Relaxed structures from a DFT study of an N vacancy near the interface of Si3N4 on the polar faces of Al0.25Ga0.75N

They can include metastable forms and reference structures, such as a clean host or a free molecule. Learned potentials proposed many of the starting structures, and made any amorphous part.

A periodic cell (Al20Ga55H21N145Si50, charge +3), relaxed in r2SCAN:
291
Lattice="11.4786 0 0 -0.4415 11.4701 0 -0.3003 -0.2072 23.7841" pbc="T T T"
H 7.319 10.314 0.001
N 10.22 1.206 0.457
N 0.045 6.646 0.531
N 7.048 1.962 0.722
N 9.168 4.42 0.664
N 0.734 3.538 0.801
N 6.127 5.056 0.761
N 2.153 8.924 0.8
N 10.572 9.698 0.784
N 4.352 11.047 0.777
N 1.653 0.427 0.862
N 3.122 5.837 0.862
N 8.328 7.413 0.897
N 5.275 8.026 0.888
N 7.486 10.432 0.989
Ga 8.831 2.49 1.233
Al 0.42 1.688 1.34
Ga 10.154 7.885 1.333
Al 9.263 10.973 1.309
Ga 6.579 0.276 1.437
Ga 10.911 4.913 1.392
Ga 7.889 5.641 1.445
Ga 1.781 7.101 1.352
Al 0.828 10.181 1.378
Ga 3.341 0.601 1.482
Ga 6.084 3.3 1.497
Ga 2.342 4.335 1.504
Al 4.785 6.272 1.456
Ga 7.007 8.649 1.544
Ga 3.941 9.279 1.491
N 0.382 1.757 3.241
N 8.809 2.523 3.23
N 9.248 10.945 3.217
N 3.518 0.974 3.327
N 5.696 3.335 3.34
N 10.983 4.853 3.293
N 1.759 7.12 3.335
N 10.125 7.855 3.279
N 0.884 10.097 3.282
N 6.553 0.219 3.361
N 2.588 4.067 3.355
N 7.843 5.563 3.354
N 4.831 6.336 3.356
N 6.963 8.622 3.441
N 3.914 9.331 3.402
Ga 1.682 0.454 3.944
Ga 10.116 1.242 3.945
Ga 10.567 9.661 3.934
Ga 7.043 1.997 3.977
Ga 3.924 2.768 3.964
Ga 0.796 3.511 3.98
Ga 9.217 4.297 3.96
Al 6.111 5.096 3.994
Al 3.064 5.86 3.955
Ga -0.017 6.621 3.994
Ga 8.355 7.362 3.99
Al 5.236 8.091 4.022
Al 2.151 8.87 3.992
Ga 7.484 10.434 3.981
Ga 4.385 11.142 4.044
N 3.01 5.847 5.845
N 1.716 0.469 5.881
N 10.116 1.236 5.882
N 7.005 1.966 5.907
N 3.911 2.76 5.886
N 0.794 3.549 5.906
N 9.269 4.306 5.891
N 6.12 5.051 5.854
N -0.012 6.566 5.928
N 8.352 7.368 5.909
N 5.204 8.135 5.887
N 2.177 8.858 5.881
N 10.557 9.662 5.87
N 7.438 10.463 5.915
N 4.383 11.14 5.97
Al 6.565 0.215 6.549
Ga 8.786 2.507 6.531
Ga 5.682 3.269 6.547
Ga 2.586 4.055 6.538
Al 10.999 4.811 6.529
Ga 7.892 5.566 6.511
Ga 4.789 6.33 6.538
Al 1.733 7.104 6.505
Ga 10.131 7.883 6.542
Ga 6.991 8.649 6.519
Al 3.905 9.369 6.532
Ga 3.472 0.977 6.574
Ga 0.399 1.743 6.575
Ga 0.848 10.149 6.564
Ga 9.229 10.922 6.553
N 6.548 0.219 8.436
N 11.007 4.793 8.414
N 7.84 5.556 8.433
N 1.74 7.1 8.383
N 6.956 8.629 8.448
N 3.933 9.335 8.41
N 3.437 1.011 8.52
N 0.432 1.704 8.527
N 8.771 2.504 8.457
N 5.639 3.287 8.487
N 2.625 4.008 8.481
N 4.837 6.319 8.478
N 10.121 7.916 8.471
N 0.862 10.199 8.522
N 9.226 10.918 8.492
Ga 9.214 4.315 9.039
Ga -0.027 6.606 9.038
Ga 8.329 7.365 9.025
Al 5.232 8.095 9.042
Ga 10.101 1.236 9.124
Ga 6.992 2.001 9.104
Al 3.91 2.763 9.122
Ga 0.854 3.521 9.149
Al 6.119 5.036 9.061
Ga 3.03 5.817 9.107
Ga 2.167 8.861 9.127
Ga 7.442 10.41 9.094
Ga 4.32 11.137 9.076
Al 1.733 0.459 9.182
Ga 10.573 9.697 9.201
N 6.136 5.001 10.947
N 8.352 7.385 10.926
N 5.215 8.085 10.923
N 3.911 2.77 11.018
N 9.203 4.311 10.954
N 2.971 5.837 11.049
N -0.01 6.642 10.954
N 7.441 10.41 11.046
N 4.268 11.051 11.008
N 1.703 0.46 11.105
N 10.082 1.295 11.061
N 7.045 1.981 11.068
N 0.828 3.496 11.14
N 2.187 8.808 11.086
N 10.569 9.757 11.211
Ga 10.974 4.867 11.534
Ga 6.474 0.163 11.59
Al 8.794 2.577 11.583
Ga 5.681 3.234 11.648
Ga 7.869 5.621 11.581
Ga 4.791 6.268 11.568
Ga 10.107 7.903 11.608
Ga 6.988 8.597 11.569
Al 3.935 9.268 11.617
Ga 3.493 0.972 11.72
Al 0.363 1.708 11.671
Al 1.676 7.071 11.683
Ga 2.608 4.059 11.808
Ga 9.139 11.024 11.764
Ga 0.951 10.12 11.875
H 3.789 1.142 13.309
H 0.249 1.507 13.251
N 6.089 -0.021 13.416
N 8.94 2.938 13.388
N 10.793 5.196 13.458
N 8.072 5.768 13.492
N 5.003 6.097 13.467
N 9.993 7.816 13.5
N 6.973 8.278 13.455
N 1.395 7.152 13.555
N 4.055 8.687 13.565
N 5.572 3.139 13.744
N 2.947 4.265 13.693
N 9.019 -0.012 13.802
N 1.582 9.844 13.825
H -0.014 4.533 13.875
Si 9.141 4.561 13.931
H 6.544 3.384 13.97
Si 8.393 7.41 13.997
Si 5.483 7.609 14.043
H 4.266 9.623 13.953
Si -0.214 6.836 14.114
Si 4.552 4.651 14.234
H 0.441 2.664 14.302
Si 2.38 8.346 14.317
Si 5.583 1.321 14.42
H 9.32 10.966 14.353
Si 6.953 11.166 14.478
Si 8.825 1.712 14.562
N 0.546 3.388 15.028
N 7.243 1.366 15.137
Si 0.904 10.62 15.116
Si 2.171 3.883 15.155
N 1.536 0.819 15.437
N 10.674 10.66 15.527
N 9.181 4.319 15.601
N 8.459 7.85 15.706
N 4.649 0.446 15.775
N 10.076 1.834 15.776
N 3.366 2.733 15.763
N 5.676 7.633 15.76
N 6.575 10.155 15.781
N -0.377 6.78 15.873
Si 10.594 3.458 16.023
N 4.708 4.825 15.983
N 2.795 8.038 16.016
Si -0.109 0.818 16.135
Si 3.042 1.168 16.186
H 9.026 5.122 16.195
N 1.959 5.204 16.333
Si 7.024 8.567 16.281
Si 9.802 7.58 16.728
Si 4.36 7.91 16.749
H 6.439 2.02 16.842
Si 4.57 3.324 16.848
N 1.28 10.032 16.762
Si 5.254 10.837 16.753
Si 0.485 5.736 17.014
Si 3.459 5.354 17.114
Si -0.374 10.201 17.142
Si 2.499 9.155 17.434
N 4.239 9.559 17.409
N 5.761 2.355 17.541
N 11.036 4.208 17.472
H 6.762 6.056 17.681
N 10.292 8.913 17.78
N -0.16 0.319 17.866
N 2.708 1.321 17.885
N 9.366 6.441 17.926
N 6.87 0.099 18.002
N 4.047 6.695 17.977
N 7.065 8.741 18.004
N 3.574 3.945 18.15
H 2.128 0.581 18.253
H 8.764 2.134 18.317
N 0.568 6.726 18.461
Si 7.892 6.009 18.618
Si 7.361 10.333 18.703
Si 5.985 1.277 18.945
N 9.564 2.197 18.947
Si 2.644 2.724 18.852
Si 10.01 3.881 18.88
Si 10.291 0.677 19.224
N 8.309 4.44 19.17
Si 10.516 6.506 19.211
N 2.069 8.845 19.183
N 8.944 10.653 19.346
Si 10.074 9.284 19.469
Si 6.471 8.122 19.564
Si 4.231 6.328 19.693
N 4.995 0.035 19.783
N 1.195 3.037 19.759
Si 1.562 7.27 19.788
N 10.85 4.973 19.937
N 5.398 4.971 20.065
N 2.526 5.864 20.13
N 7.465 6.86 20.1
N 4.861 7.959 20.147
N 6.298 2.532 20.168
N 9.871 7.767 20.165
N 6.612 9.765 20.155
N 2.064 0.322 20.34
Si 7.079 4.089 20.27
N 3.57 2.372 20.36
Si 1.047 4.672 20.426
Si 1.635 10.066 20.374
N -0.085 9.883 20.45
Si 4.869 3.434 20.571
Si 4.798 9.777 20.613
Si 3.719 0.587 20.699
Si 1.005 1.594 20.817
N 10.899 0.937 20.956
H -0.451 10.691 20.964
Si 8.663 7.383 21.308
N 0.685 7.397 21.426
H 0.128 8.252 21.371
N 3.143 10.041 21.429
Si 7.25 10.107 21.748
N 8.33 0.3 22.013
N 7.324 4.318 22.021
Si 3.292 2.479 22.205
N 0.741 4.848 22.161
N 9.519 6.047 22.224
N 8.181 8.759 22.168
N 5.517 10.184 22.241
Si 9.769 1.262 22.335
N 1.554 2.307 22.321
N 4.482 3.708 22.3
H 7.532 0.824 22.39
N 3.978 0.954 22.416
N 10.068 3.044 22.366
H 5.474 6.184 22.425
Si -0.187 6.267 22.485
Si 8.935 4.425 22.667
Si 0.3 3.379 22.849
Si 5.768 4.786 22.781
Si 4.064 10.859 22.811
H 10.198 9.458 23.544
H 1.917 8.681 23.562
H 7.97 7.377 23.67
H 5.009 7.877 23.652

A periodic cell (Al20Ga55H21N145Si50, charge +3), relaxed in r2SCAN:
291
Lattice="11.4786 0 0 -0.4415 11.4701 0 -0.3003 -0.2072 23.7841" pbc="T T T"
H 7.298 10.319 0.015
N 10.206 1.201 0.461
N 0.048 6.636 0.531
N 7.024 1.967 0.74
N 9.183 4.413 0.679
N 0.745 3.523 0.819
N 6.119 5.044 0.78
N 2.146 8.893 0.818
N 10.579 9.69 0.802
N 4.318 11.086 0.784
N 1.647 0.421 0.898
N 3.127 5.792 0.921
N 8.322 7.393 0.912
N 5.26 8.047 0.899
N 7.48 10.43 1
Ga 8.797 2.493 1.239
Al 0.41 1.681 1.34
Ga 10.157 7.874 1.334
Al 9.263 10.966 1.312
Ga 6.556 0.274 1.431
Ga 3.357 0.831 1.422
Ga 2.581 4.073 1.374
Ga 10.96 4.886 1.401
Ga 1.795 7.048 1.358
Al 0.853 10.18 1.392
Ga 5.937 3.256 1.469
Ga 7.883 5.61 1.456
Al 4.788 6.281 1.453
Ga 7 8.642 1.545
Ga 3.916 9.32 1.496
N 0.375 1.75 3.247
N 8.806 2.516 3.238
N 9.245 10.939 3.223
N 3.512 0.975 3.335
N 2.608 4.04 3.324
N 10.984 4.846 3.303
N 1.757 7.106 3.342
N 10.124 7.847 3.285
N 0.883 10.084 3.299
N 6.547 0.213 3.364
N 5.69 3.325 3.352
N 7.845 5.554 3.367
N 4.836 6.332 3.359
N 6.962 8.616 3.447
N 3.912 9.327 3.412
Ga 1.694 0.448 3.915
Ga 10.116 1.239 3.938
Ga 0.825 3.513 3.942
Al 3.058 5.823 3.908
Ga 10.567 9.654 3.926
Ga 7.033 1.997 3.959
Ga 3.918 2.758 3.976
Ga 9.222 4.288 3.954
Al 6.109 5.081 3.983
Ga -0.016 6.611 3.986
Ga 8.353 7.354 3.982
Al 5.231 8.086 4.015
Al 2.152 8.856 3.986
Ga 7.476 10.433 3.971
Ga 4.365 11.146 4.025
N 3.01 5.835 5.828
N 1.715 0.463 5.876
N 10.114 1.23 5.885
N 7.004 1.961 5.906
N 3.912 2.753 5.908
N 0.798 3.545 5.894
N 9.268 4.3 5.896
N 6.12 5.045 5.856
N -0.014 6.56 5.931
N 8.351 7.363 5.911
N 5.203 8.129 5.888
N 2.176 8.849 5.884
N 10.554 9.655 5.873
N 7.436 10.458 5.916
N 4.38 11.135 5.969
Al 6.56 0.211 6.531
Ga 0.403 1.74 6.549
Ga 8.783 2.501 6.516
Ga 5.683 3.263 6.535
Ga 2.584 4.05 6.52
Al 11.002 4.802 6.511
Ga 7.892 5.56 6.497
Ga 4.783 6.321 6.514
Al 1.735 7.093 6.485
Ga 10.13 7.876 6.527
Ga 6.99 8.644 6.503
Al 3.904 9.367 6.517
Ga 0.848 10.146 6.543
Ga 9.227 10.918 6.538
Ga 3.469 0.967 6.56
N 6.546 0.215 8.432
N 11.006 4.789 8.41
N 7.839 5.554 8.431
N 1.74 7.093 8.377
N 6.955 8.625 8.445
N 3.932 9.331 8.408
N 3.435 1.005 8.522
N 0.432 1.701 8.522
N 8.77 2.501 8.455
N 5.641 3.283 8.491
N 2.624 4.006 8.481
N 4.835 6.315 8.473
N 10.12 7.91 8.469
N 0.86 10.195 8.518
N 9.225 10.916 8.489
Ga 9.213 4.312 9.021
Al 6.118 5.034 9.041
Ga -0.028 6.602 9.018
Ga 8.326 7.362 9.006
Al 5.232 8.092 9.021
Ga 10.102 1.235 9.105
Ga 6.993 1.996 9.084
Al 3.909 2.757 9.099
Ga 0.852 3.516 9.124
Ga 3.031 5.814 9.085
Ga 2.163 8.857 9.102
Ga 7.441 10.407 9.073
Ga 4.319 11.134 9.057
Al 1.73 0.456 9.165
Ga 10.571 9.693 9.177
N 9.201 4.313 10.948
N 6.137 5.003 10.943
N -0.011 6.642 10.947
N 8.348 7.385 10.92
N 5.215 8.084 10.915
N 3.911 2.766 11.012
N 2.975 5.838 11.048
N 7.441 10.409 11.038
N 4.269 11.048 11.005
N 1.702 0.459 11.103
N 10.082 1.297 11.055
N 7.046 1.977 11.062
N 0.828 3.498 11.135
N 2.183 8.803 11.078
N 10.566 9.754 11.205
Ga 10.971 4.868 11.515
Ga 4.797 6.273 11.543
Ga 6.477 0.161 11.571
Al 8.794 2.577 11.57
Ga 5.686 3.231 11.613
Ga 7.871 5.623 11.559
Ga 10.102 7.902 11.586
Ga 6.988 8.6 11.552
Al 3.93 9.265 11.593
Ga 3.493 0.965 11.703
Al 0.36 1.711 11.658
Al 1.672 7.07 11.666
Ga 9.14 11.025 11.739
Ga 2.611 4.054 11.76
Ga 0.945 10.118 11.846
H 0.243 1.534 13.243
H 3.806 1.149 13.299
N 6.103 -0.009 13.409
N 8.926 2.948 13.382
N 10.778 5.203 13.448
N 8.063 5.783 13.49
N 5.013 6.104 13.461
N 9.981 7.806 13.489
N 6.966 8.294 13.451
N 1.396 7.134 13.556
N 4.047 8.686 13.559
N 5.58 3.141 13.743
N 2.974 4.28 13.691
N 9.02 -0.004 13.8
N 1.558 9.816 13.819
H 6.56 3.374 13.948
H -0.036 4.531 13.861
Si 9.135 4.566 13.928
H 4.251 9.623 13.947
Si 8.379 7.429 14.007
Si 5.48 7.633 14.046
Si -0.226 6.832 14.119
Si 4.599 4.647 14.236
H 0.441 2.671 14.297
Si 2.377 8.342 14.315
H 9.324 10.972 14.346
Si 5.593 1.33 14.409
Si 6.96 11.171 14.479
Si 8.831 1.716 14.552
N 0.535 3.409 15.013
N 7.246 1.374 15.129
Si 0.879 10.598 15.109
Si 2.136 3.942 15.156
N 1.519 0.804 15.38
N 10.655 10.653 15.53
N 9.179 4.332 15.6
N 3.322 2.78 15.741
N 8.451 7.868 15.714
N 4.645 0.49 15.758
N 10.08 1.845 15.766
N 5.675 7.657 15.761
N 6.57 10.18 15.793
N -0.396 6.798 15.873
Si 10.588 3.467 16.031
N 4.72 4.841 15.966
N 2.802 8.045 16.016
Si -0.121 0.813 16.131
Si 3.016 1.18 16.128
H 9.013 5.129 16.2
N 1.944 5.281 16.277
Si 7.021 8.591 16.302
Si 9.788 7.59 16.751
Si 4.366 7.935 16.763
N 1.264 10.021 16.751
Si 5.257 10.884 16.773
H 6.414 2.059 16.945
Si 4.548 3.359 16.861
Si 0.47 5.762 17.018
Si 3.445 5.41 17.076
Si -0.386 10.204 17.152
N 4.216 9.595 17.376
N 11.05 4.22 17.472
Si 2.484 9.171 17.464
N 5.679 2.355 17.596
H 6.78 6.046 17.7
N 2.596 1.359 17.788
N 10.28 8.921 17.796
N -0.153 0.324 17.861
N 9.375 6.443 17.949
N 6.818 0.122 18.043
N 4.056 6.712 17.973
N 7.053 8.768 18.015
H 1.933 0.67 18.123
N 3.492 4.008 18.064
H 8.723 2.142 18.474
N 0.579 6.754 18.455
Si 7.903 5.994 18.65
Si 7.346 10.361 18.74
Si 2.658 2.737 18.81
Si 10.029 3.889 18.906
Si 5.894 1.276 19.039
N 9.612 2.209 18.965
N 8.324 4.432 19.204
Si 10.539 6.519 19.235
N 2.091 8.853 19.195
Si 10.333 0.692 19.267
N 8.952 10.678 19.353
Si 10.084 9.309 19.493
Si 6.476 8.132 19.582
Si 4.249 6.288 19.704
N 1.27 3.032 19.812
Si 1.582 7.275 19.8
N 4.959 -0.042 19.853
N 10.905 4.982 19.932
N 3.779 2.316 20.014
N 5.383 4.901 20.073
N 2.538 5.863 20.129
N 7.478 6.868 20.108
N 4.87 7.931 20.147
N 9.867 7.782 20.178
N 6.614 9.761 20.181
N 6.37 2.484 20.252
Si 7.084 4.052 20.309
N 2.116 0.327 20.359
Si 1.694 10.073 20.436
Si 1.103 4.657 20.467
N -0.052 9.891 20.453
Si 3.737 0.755 20.691
Si 4.865 3.361 20.678
Si 4.761 9.745 20.676
Si 1.091 1.598 20.894
N 10.956 0.939 20.982
H -0.417 10.699 20.976
Si 8.667 7.379 21.338
N 0.671 7.376 21.405
H 0.145 8.25 21.378
N 3.114 9.897 21.538
Si 7.239 10.106 21.777
N 8.344 0.291 22.013
N 7.324 4.333 22.044
N 0.752 4.833 22.178
N 9.529 6.035 22.217
N 8.178 8.753 22.183
N 5.51 10.162 22.271
H 7.545 0.834 22.363
N 4.014 0.959 22.387
Si 9.786 1.257 22.36
N 1.612 2.295 22.386
N 10.077 3.04 22.365
N 4.485 3.627 22.352
H 5.429 6.148 22.427
Si -0.181 6.248 22.502
Si 8.939 4.412 22.69
Si 5.75 4.761 22.811
Si 4.033 10.838 22.821
Si 0.324 3.355 22.88
Si 3.329 2.424 22.984
H 1.928 8.668 23.581
H 10.223 9.459 23.562
H 7.959 7.346 23.686
H 4.99 7.902 23.662

A periodic cell (Al20Ga55H21N145Si50, charge +2, net moment 1 μB), relaxed in r2SCAN:
291
Lattice="11.4786 0 0 -0.4415 11.4701 0 -0.3003 -0.2072 23.7841" pbc="T T T"
H 7.323 10.311 0.005
N 10.207 1.207 0.457
N 0.049 6.641 0.532
N 7.018 1.973 0.739
N 9.178 4.418 0.67
N 0.75 3.531 0.807
N 6.123 5.048 0.77
N 2.149 8.904 0.812
N 10.583 9.699 0.796
N 4.33 11.075 0.778
N 1.659 0.436 0.881
N 3.128 5.809 0.892
N 8.326 7.399 0.908
N 5.264 8.042 0.897
N 7.485 10.431 0.993
Ga 8.789 2.503 1.238
Al 0.418 1.689 1.336
Ga 10.159 7.88 1.332
Al 9.265 10.974 1.31
Ga 6.565 0.277 1.429
Ga 3.367 0.803 1.431
Ga 2.52 4.161 1.44
Ga 10.948 4.896 1.396
Ga 1.795 7.059 1.356
Al 0.855 10.192 1.386
Ga 5.897 3.252 1.454
Ga 7.88 5.614 1.454
Al 4.784 6.277 1.453
Ga 7.004 8.645 1.543
Ga 3.923 9.312 1.494
N 0.377 1.757 3.243
N 8.805 2.521 3.235
N 9.246 10.944 3.22
N 3.514 0.974 3.341
N 10.982 4.851 3.298
N 1.758 7.116 3.342
N 10.125 7.854 3.282
N 0.884 10.094 3.291
N 6.549 0.216 3.36
N 5.689 3.332 3.351
N 2.594 4.058 3.361
N 7.844 5.56 3.364
N 4.835 6.336 3.359
N 6.963 8.621 3.443
N 3.913 9.329 3.408
Ga 1.693 0.454 3.924
Ga 10.116 1.244 3.939
Al 3.06 5.843 3.931
Ga 10.569 9.66 3.928
Ga 7.031 2.005 3.958
Ga 3.919 2.765 3.976
Ga 0.811 3.516 3.961
Ga 9.219 4.294 3.956
Al 6.109 5.085 3.985
Ga -0.015 6.617 3.989
Ga 8.354 7.359 3.984
Al 5.233 8.088 4.017
Al 2.152 8.865 3.988
Ga 7.479 10.437 3.974
Ga 4.371 11.148 4.031
N 3.011 5.845 5.838
N 1.714 0.468 5.878
N 10.114 1.234 5.882
N 7.003 1.964 5.902
N 3.911 2.758 5.905
N 0.794 3.548 5.903
N 9.268 4.304 5.894
N 6.12 5.049 5.855
N -0.014 6.564 5.93
N 8.352 7.367 5.909
N 5.204 8.134 5.887
N 2.177 8.856 5.883
N 10.555 9.66 5.871
N 7.437 10.462 5.915
N 4.382 11.138 5.969
Al 6.562 0.216 6.538
Ga 8.782 2.504 6.522
Ga 5.682 3.267 6.541
Ga 2.584 4.055 6.53
Al 10.999 4.807 6.522
Ga 7.891 5.564 6.504
Ga 4.786 6.326 6.526
Al 1.735 7.1 6.496
Ga 10.131 7.881 6.535
Ga 6.99 8.648 6.511
Al 3.905 9.37 6.524
Ga 9.228 10.921 6.545
Ga 3.47 0.973 6.568
Ga 0.401 1.743 6.562
Ga 0.848 10.15 6.554
N 6.547 0.218 8.433
N 11.007 4.792 8.412
N 7.839 5.556 8.431
N 1.74 7.099 8.38
N 6.955 8.628 8.446
N 3.933 9.334 8.408
N 3.436 1.009 8.521
N 0.432 1.703 8.524
N 8.77 2.503 8.455
N 5.641 3.287 8.489
N 2.624 4.008 8.481
N 4.837 6.318 8.475
N 10.121 7.915 8.469
N 0.861 10.198 8.519
N 9.226 10.918 8.49
Ga 9.213 4.314 9.032
Ga -0.027 6.605 9.03
Ga 8.328 7.364 9.018
Al 5.231 8.094 9.034
Ga 10.102 1.237 9.116
Ga 6.992 2 9.098
Al 3.91 2.762 9.114
Ga 0.854 3.52 9.141
Al 6.118 5.036 9.055
Ga 3.031 5.816 9.1
Ga 2.166 8.861 9.118
Ga 7.441 10.41 9.086
Ga 4.32 11.137 9.069
Al 1.732 0.458 9.175
Ga 10.573 9.696 9.193
N 6.136 5.002 10.945
N -0.01 6.643 10.95
N 8.352 7.385 10.923
N 5.215 8.085 10.919
N 3.911 2.77 11.014
N 9.203 4.312 10.951
N 2.971 5.839 11.046
N 7.44 10.41 11.043
N 4.269 11.05 11.005
N 1.703 0.459 11.103
N 10.082 1.295 11.058
N 7.045 1.98 11.066
N 0.827 3.496 11.137
N 2.186 8.808 11.083
N 10.569 9.756 11.208
Ga 10.974 4.867 11.528
Ga 6.474 0.163 11.587
Al 8.795 2.577 11.579
Ga 5.681 3.234 11.641
Ga 7.869 5.621 11.577
Ga 4.79 6.269 11.563
Ga 10.107 7.903 11.603
Ga 6.988 8.596 11.564
Al 3.935 9.268 11.611
Ga 3.493 0.972 11.714
Al 0.363 1.708 11.665
Al 1.676 7.072 11.679
Ga 2.608 4.059 11.802
Ga 9.139 11.024 11.757
Ga 0.951 10.12 11.871
H 0.251 1.506 13.247
H 3.793 1.143 13.305
N 6.089 -0.02 13.415
N 8.942 2.939 13.385
N 10.794 5.198 13.454
N 8.073 5.769 13.49
N 5.002 6.099 13.465
N 9.993 7.817 13.497
N 6.973 8.278 13.451
N 1.394 7.155 13.552
N 4.054 8.688 13.562
N 5.571 3.141 13.74
N 2.946 4.266 13.689
N 9.019 -0.01 13.802
N 1.58 9.846 13.826
H -0.014 4.535 13.871
Si 9.143 4.562 13.927
H 4.265 9.624 13.949
H 6.543 3.385 13.967
Si 8.392 7.411 13.996
Si 5.483 7.611 14.042
Si -0.214 6.838 14.113
Si 4.551 4.652 14.231
H 0.441 2.662 14.301
Si 2.38 8.348 14.316
Si 5.58 1.323 14.42
H 9.32 10.967 14.351
Si 6.952 11.17 14.478
Si 8.826 1.713 14.56
N 0.546 3.388 15.024
N 7.243 1.37 15.135
Si 0.904 10.62 15.119
Si 2.17 3.885 15.151
N 1.535 0.819 15.44
N 10.675 10.66 15.531
N 9.183 4.32 15.597
N 8.459 7.853 15.705
N 4.649 0.448 15.776
N 10.077 1.835 15.775
N 3.364 2.733 15.757
N 5.677 7.637 15.758
N 6.576 10.158 15.781
N -0.379 6.783 15.871
Si 10.595 3.458 16.022
N 4.705 4.826 15.978
N 2.796 8.04 16.014
Si -0.111 0.817 16.141
Si 3.04 1.171 16.19
H 9.027 5.121 16.194
N 1.956 5.21 16.323
Si 7.025 8.571 16.284
Si 9.801 7.582 16.731
Si 4.36 7.912 16.748
H 6.434 2.025 16.848
Si 4.564 3.327 16.849
N 1.281 10.03 16.764
Si 5.255 10.84 16.758
Si 0.484 5.739 17.014
Si 3.454 5.358 17.109
Si -0.372 10.202 17.148
Si 2.5 9.154 17.441
N 4.24 9.561 17.405
N 5.753 2.356 17.544
N 11.037 4.21 17.47
H 6.768 6.058 17.681
N 10.292 8.914 17.783
N -0.16 0.32 17.869
N 2.708 1.33 17.887
N 9.368 6.442 17.928
N 6.871 0.103 18.004
N 4.046 6.696 17.973
N 7.066 8.745 18.005
N 3.562 3.952 18.139
H 2.14 0.585 18.265
H 8.762 2.133 18.334
N 0.571 6.73 18.458
Si 7.895 6.008 18.623
Si 7.362 10.336 18.71
N 9.572 2.198 18.95
Si 2.647 2.731 18.861
Si 10.014 3.882 18.885
Si 5.981 1.277 18.952
Si 10.298 0.679 19.238
N 8.311 4.438 19.17
Si 10.521 6.509 19.214
N 2.074 8.844 19.185
N 8.947 10.655 19.348
Si 10.08 9.287 19.476
Si 6.473 8.124 19.567
Si 4.236 6.32 19.692
N 4.987 0.032 19.779
N 1.191 3.034 19.761
Si 1.566 7.268 19.791
N 10.855 4.976 19.935
N 5.4 4.963 20.05
N 2.53 5.86 20.127
N 7.469 6.861 20.099
N 4.863 7.953 20.143
N 6.304 2.528 20.173
N 9.872 7.769 20.166
N 6.609 9.766 20.157
N 2.076 0.322 20.342
Si 7.081 4.087 20.275
N 3.572 2.387 20.358
Si 1.048 4.666 20.436
Si 1.651 10.066 20.388
N -0.075 9.883 20.45
Si 4.872 3.432 20.588
Si 4.788 9.771 20.624
Si 3.726 0.63 20.689
Si 1.017 1.593 20.828
N 10.907 0.934 20.962
H -0.44 10.692 20.965
Si 8.667 7.383 21.314
N 0.686 7.39 21.422
H 0.133 8.247 21.372
N 3.139 10.009 21.447
Si 7.245 10.108 21.753
N 8.329 0.3 22.011
N 7.332 4.319 22.023
N 0.742 4.842 22.163
N 9.523 6.047 22.223
N 8.18 8.76 22.165
N 5.513 10.18 22.243
N 1.56 2.303 22.325
Si 3.306 2.481 22.303
N 4.504 3.712 22.297
H 7.532 0.824 22.393
N 4.002 0.949 22.391
Si 9.769 1.262 22.352
N 10.073 3.043 22.364
H 5.496 6.184 22.422
Si -0.182 6.263 22.495
Si 8.941 4.422 22.677
Si 5.781 4.788 22.8
Si 4.056 10.853 22.818
Si 0.307 3.372 22.866
H 1.916 8.665 23.575
H 10.221 9.465 23.557
H 7.967 7.35 23.681
H 4.997 7.892 23.66
